Relaxed structures: Fm-3m CaF2(111) on P-3m1 ZrSe2(0001)

1 cell of CaF2(111) on 1 of ZrSe2(0001), with [01-1] along [11-20]; the film is strained by −1.1% and −1.1% in the plane and +1.2% along its normal. The learned potential PET-MAD placed the film on the substrate, for up to three pairs of terminations. DFT then relaxed up to 6 Å on each side of the interface, with the rest of the substrate held and the rest of the film rigid, and the same atoms of each slab alone.

The interface (6 Ca, 12 F, 8 Se and 4 Zr atoms), relaxed in r2SCAN+rVV10:
30
Lattice="3.7959 0 0 -1.898 3.2873 0 0 0 56" pbc="T T F"
Se 1.899 1.095 7.196
Zr 1.893 3.279 8.759
Se -0.002 2.193 10.316
Se 1.898 1.096 13.335
Zr 0 0 14.902
Se 0 2.192 16.47
Se 1.898 1.096 19.527
Zr 0 0 21.095
Se 0 2.192 22.662
Se 1.883 1.083 25.668
Zr 1.884 3.272 27.229
Se -0.015 2.179 28.789
F 1.878 1.086 31.354
Ca -0.021 2.182 32.161
F 1.877 3.277 32.963
F -0.021 2.182 34.507
Ca 1.876 3.277 35.306
F 1.876 1.085 36.107
F 1.876 3.277 37.664
Ca 1.876 1.086 38.467
F -0.022 2.182 39.269
F 1.876 1.086 40.835
Ca -0.022 2.182 41.638
F 1.876 3.277 42.44
F -0.02 2.181 44.008
Ca 1.875 3.274 44.815
F 1.876 1.086 45.617
F 1.878 3.28 47.158
Ca 1.878 1.086 47.967
F -0.022 2.186 48.797

The strained slab of Fm-3m CaF2(111) alone (6 Ca and 12 F atoms), relaxed in r2SCAN+rVV10:
18
Lattice="3.7959 0 0 -1.898 3.2873 0 0 0 30.72" pbc="T T F"
F 1.877 1.084 6.638
Ca -0.022 2.18 7.456
F 1.877 3.276 8.261
F -0.022 2.18 9.802
Ca 1.876 3.276 10.608
F 1.876 1.085 11.407
F 1.874 3.276 12.97
Ca 1.874 1.085 13.772
F -0.023 2.181 14.575
F 1.874 1.085 16.141
Ca -0.024 2.181 16.943
F 1.874 3.276 17.745
F -0.022 2.18 19.313
Ca 1.873 3.273 20.121
F 1.874 1.085 20.922
F 1.876 3.279 22.464
Ca 1.876 1.085 23.273
F -0.024 2.185 24.102
